Relaxed structures from a DFT study of the etch step (*Ge)2(*GeH)SiH + H2O(g) → (*Ge)2SiH(OH) + *GeH2 (H2O breaking the Si-Ge dimer bond) on Si0.5Ge0.5(100)-(2×1), with one H on each dimer atom

They can include metastable forms and reference structures, such as a clean host or a free molecule. Learned potentials proposed many of the starting structures, and made any amorphous part.

A slab (Ge28H26OSi28), relaxed in r2SCAN+rVV10 with the first 32 atoms held:
83
Lattice="11.0667 0 0 0 11.0667 0 0 0 25" pbc="T T F"
H 3.598 0.842 6.015
H 9.121 0.841 6.005
H 4.704 1.916 6.021
H 10.257 1.954 6.036
H 0.807 3.582 6.037
H 6.372 3.599 6.016
H 1.93 4.685 6.029
H 7.483 4.721 6.046
H 9.133 6.326 6.044
H 3.584 6.371 6
H 4.724 7.489 6.036
H 10.237 7.505 6.044
H 0.831 9.102 6.049
H 6.342 9.119 6.042
H 1.928 10.234 6.016
H 7.467 10.225 6.018
Ge 2.767 0 6.959
Ge 8.3 0 6.959
Si 0 2.767 6.959
Ge 5.533 2.767 6.959
Ge 2.767 5.533 6.959
Si 8.3 5.533 6.959
Si 0 8.3 6.959
Si 5.533 8.3 6.959
Si 1.383 1.383 8.343
Ge 6.917 1.383 8.343
Si 4.15 4.15 8.343
Ge 9.683 4.15 8.343
Si 1.383 6.917 8.343
Si 6.917 6.917 8.343
Ge 4.15 9.683 8.343
Ge 9.683 9.683 8.343
Si 2.724 2.808 9.674
Si 0.051 5.513 9.703
Ge 5.532 5.534 9.721
Ge 2.752 8.279 9.742
Si 8.26 8.303 9.688
Si 5.551 11.047 9.714
Ge 11.065 0.044 9.761
Ge 8.333 2.739 9.786
Ge 4.118 1.385 10.981
Ge 9.667 6.901 10.988
Si 1.367 4.13 11.136
Si 6.933 4.163 11.056
Si 1.394 9.7 11.059
Si 9.716 1.397 11.23
Ge 4.16 6.92 11.221
Ge 6.909 9.666 11.169
Ge 5.536 2.775 12.361
Si 8.279 5.542 12.352
Ge 11.056 8.32 12.373
Si 2.77 11.058 12.351
Si 0.035 2.766 12.578
Ge 2.725 5.496 12.62
Si 5.537 8.307 12.636
Ge 8.343 11.057 12.639
Si 1.461 1.291 13.815
Ge 9.635 4.244 13.848
Si 6.985 6.836 13.835
Si 4.081 9.776 13.83
Ge 6.829 1.439 13.93
Ge 4.226 4.076 13.943
Ge 1.287 6.987 13.948
Si 9.781 9.606 13.922
Si 4.995 0.456 15.104
Ge 3.26 2.177 15.141
Si 6.065 5.076 15.107
Si 10.523 6.046 15.148
Ge 8.793 7.773 15.115
Ge 2.28 8.876 15.132
Si 0.524 10.59 15.062
Ge 7.779 3.326 15.152
H 5.344 0.041 16.495
H 5.723 5.49 16.5
H 10.838 5.617 16.54
H 8.328 8.14 16.537
H 0.184 11.03 16.454
H 2.831 2.518 16.577
H 8.187 2.985 16.596
H 2.705 8.559 16.571
O 0.064 8.29 17.623
H 0.064 9.248 17.713
H 10.258 8.02 17.926

A slab (Ge28H26OSi28), relaxed in r2SCAN+rVV10 with the first 32 atoms held:
83
Lattice="11.0667 0 0 0 11.0667 0 0 0 25" pbc="T T F"
H 3.598 0.842 6.015
H 9.121 0.841 6.005
H 4.704 1.916 6.021
H 10.257 1.954 6.036
H 0.807 3.582 6.037
H 6.372 3.599 6.016
H 1.93 4.685 6.029
H 7.483 4.721 6.046
H 9.133 6.326 6.044
H 3.584 6.371 6
H 4.724 7.489 6.036
H 10.237 7.505 6.044
H 0.831 9.102 6.049
H 6.342 9.119 6.042
H 1.928 10.234 6.016
H 7.467 10.225 6.018
Ge 2.767 0 6.959
Ge 8.3 0 6.959
Si 0 2.767 6.959
Ge 5.533 2.767 6.959
Ge 2.767 5.533 6.959
Si 8.3 5.533 6.959
Si 0 8.3 6.959
Si 5.533 8.3 6.959
Si 1.383 1.383 8.343
Ge 6.917 1.383 8.343
Si 4.15 4.15 8.343
Ge 9.683 4.15 8.343
Si 1.383 6.917 8.343
Si 6.917 6.917 8.343
Ge 4.15 9.683 8.343
Ge 9.683 9.683 8.343
Si 2.723 2.807 9.674
Si 0.049 5.512 9.703
Ge 5.535 5.534 9.722
Ge 2.755 8.278 9.741
Si 8.258 8.301 9.688
Si 5.55 11.045 9.714
Ge 11.064 0.047 9.76
Ge 8.333 2.742 9.787
Ge 4.116 1.382 10.98
Ge 9.664 6.899 10.988
Si 1.364 4.127 11.135
Si 6.937 4.166 11.063
Si 1.395 9.702 11.053
Si 9.715 1.401 11.23
Ge 4.165 6.92 11.222
Ge 6.906 9.663 11.169
Ge 5.533 2.773 12.355
Si 8.282 5.545 12.369
Ge 11.053 8.326 12.357
Si 2.768 11.056 12.354
Si 0.034 2.767 12.586
Ge 2.725 5.496 12.609
Si 5.541 8.303 12.646
Ge 8.343 11.055 12.63
Si 1.458 1.285 13.821
Si 4.079 9.773 13.836
Ge 6.822 1.428 13.918
Ge 4.219 4.073 13.934
Ge 9.639 4.247 13.87
Si 6.998 6.844 13.861
Ge 1.277 6.983 13.921
Si 9.78 9.604 13.907
Si 4.992 0.456 15.106
Ge 3.257 2.178 15.14
Ge 7.767 3.313 15.142
Si 6.057 5.069 15.102
Ge 8.808 7.79 15.141
Ge 2.261 8.871 15.117
Si 0.508 10.588 15.066
Si 10.531 6.059 15.16
H 5.35 0.047 16.497
H 5.68 5.461 16.496
H 10.925 5.661 16.539
H 0.164 10.999 16.46
H 2.835 2.525 16.577
H 8.152 2.934 16.589
H 8.379 8.208 16.552
H 2.662 8.53 16.562
H 8.298 4.669 17.782
O 8.37 5.63 17.761
H 7.463 5.935 17.856

A slab (Ge28H26OSi28), relaxed in r2SCAN+rVV10 with the first 32 atoms held:
83
Lattice="11.0667 0 0 0 11.0667 0 0 0 25" pbc="T T F"
H 3.598 0.842 6.015
H 9.121 0.841 6.005
H 4.704 1.916 6.021
H 10.257 1.954 6.036
H 0.807 3.582 6.037
H 6.372 3.599 6.016
H 1.93 4.685 6.029
H 7.483 4.721 6.046
H 9.133 6.326 6.044
H 3.584 6.371 6
H 4.724 7.489 6.036
H 10.237 7.505 6.044
H 0.831 9.102 6.049
H 6.342 9.119 6.042
H 1.928 10.234 6.016
H 7.467 10.225 6.018
Ge 2.767 0 6.959
Ge 8.3 0 6.959
Si 0 2.767 6.959
Ge 5.533 2.767 6.959
Ge 2.767 5.533 6.959
Si 8.3 5.533 6.959
Si 0 8.3 6.959
Si 5.533 8.3 6.959
Si 1.383 1.383 8.343
Ge 6.917 1.383 8.343
Si 4.15 4.15 8.343
Ge 9.683 4.15 8.343
Si 1.383 6.917 8.343
Si 6.917 6.917 8.343
Ge 4.15 9.683 8.343
Ge 9.683 9.683 8.343
Si 2.726 2.806 9.674
Si 0.054 5.51 9.704
Ge 5.552 5.526 9.722
Ge 2.733 8.286 9.742
Si 8.255 8.307 9.689
Si 5.55 11.047 9.713
Ge 0.006 0.025 9.76
Ge 8.325 2.761 9.786
Ge 4.117 1.381 10.983
Ge 9.665 6.899 10.982
Si 1.372 4.125 11.135
Si 6.96 4.191 11.104
Si 1.366 9.672 11.103
Si 9.717 1.4 11.18
Ge 4.16 6.92 11.175
Ge 6.903 9.67 11.172
Ge 5.539 2.779 12.361
Si 8.321 5.588 12.421
Ge 11.003 8.281 12.434
Si 2.764 11.05 12.355
Si 0.028 2.736 12.544
Ge 8.354 0.027 12.597
Ge 2.752 5.508 12.583
Si 5.504 8.295 12.607
Si 1.456 1.285 13.812
Si 6.951 6.877 13.849
Si 4.077 9.77 13.831
Ge 6.834 1.438 13.921
Ge 4.226 4.081 13.934
Ge 9.668 4.207 13.851
Ge 1.318 6.965 13.945
Si 9.746 9.658 13.918
Si 4.997 0.456 15.095
Ge 3.264 2.176 15.126
Ge 7.778 3.328 15.148
Si 6.062 5.082 15.107
Ge 2.265 8.881 15.133
Si 0.507 10.598 15.073
Si 0.165 5.35 15.246
Ge 8.198 8.394 15.221
H 1.177 4.304 15.594
H 7.17 9.398 15.77
H 8.842 7.707 16.421
H 5.337 0.056 16.492
H 5.721 5.475 16.507
H 0.174 11.017 16.468
H 2.847 2.508 16.567
H 8.175 2.991 16.6
O 10.625 6.002 16.637
H 2.67 8.554 16.579
H 10.096 5.43 17.199

A slab (Ge28H26OSi28), relaxed in r2SCAN+rVV10 with the first 32 atoms held:
83
Lattice="11.0667 0 0 0 11.0667 0 0 0 25" pbc="T T F"
H 3.598 0.842 6.015
H 9.121 0.841 6.006
H 4.704 1.916 6.021
H 10.257 1.954 6.036
H 0.807 3.582 6.037
H 6.372 3.599 6.017
H 1.93 4.685 6.029
H 7.483 4.721 6.046
H 9.133 6.326 6.044
H 3.584 6.371 6
H 4.724 7.488 6.036
H 10.237 7.505 6.044
H 0.831 9.102 6.049
H 6.342 9.119 6.042
H 1.928 10.234 6.017
H 7.467 10.225 6.018
Ge 2.767 0 6.959
Ge 8.3 0 6.959
Si 0 2.767 6.959
Ge 5.533 2.767 6.959
Ge 2.767 5.533 6.959
Si 8.3 5.533 6.959
Si 0 8.3 6.959
Si 5.533 8.3 6.959
Si 1.383 1.383 8.343
Ge 6.917 1.383 8.343
Si 4.15 4.15 8.343
Ge 9.683 4.15 8.343
Si 1.383 6.917 8.343
Si 6.917 6.917 8.343
Ge 4.15 9.683 8.343
Ge 9.683 9.683 8.343
Si 2.725 2.806 9.673
Si 0.054 5.509 9.704
Ge 5.552 5.526 9.722
Ge 2.734 8.286 9.741
Si 8.255 8.306 9.689
Si 5.549 11.047 9.713
Ge 0.005 0.025 9.76
Ge 8.325 2.761 9.786
Ge 4.117 1.382 10.982
Ge 9.664 6.899 10.982
Si 1.371 4.125 11.136
Si 6.96 4.19 11.105
Si 1.368 9.673 11.101
Si 9.718 1.403 11.181
Ge 4.158 6.918 11.175
Ge 6.903 9.669 11.171
Ge 5.538 2.779 12.36
Si 8.328 5.581 12.422
Ge 11.008 8.277 12.43
Si 2.764 11.051 12.354
Si 0.027 2.739 12.547
Ge 8.349 0.033 12.595
Ge 2.749 5.508 12.586
Si 5.502 8.296 12.605
Si 1.458 1.288 13.811
Si 6.942 6.861 13.843
Si 4.076 9.771 13.831
Ge 6.833 1.444 13.923
Ge 4.226 4.081 13.934
Ge 9.671 4.206 13.865
Si 9.76 9.669 13.905
Ge 1.308 6.956 13.95
Si 4.997 0.457 15.094
Ge 3.264 2.177 15.128
Si 6.063 5.072 15.115
Ge 2.265 8.875 15.128
Si 0.514 10.601 15.076
Ge 7.784 3.322 15.16
Ge 8.181 8.414 15.181
Si 0.145 5.358 15.289
H 1.163 4.344 15.676
H 7.164 9.41 15.761
H 8.79 7.763 16.438
H 5.338 0.056 16.49
H 5.717 5.479 16.509
H 0.171 11.015 16.468
H 2.845 2.51 16.568
H 8.17 2.973 16.606
H 2.669 8.555 16.576
O 10.605 5.876 16.726
H 9.927 6.562 16.705
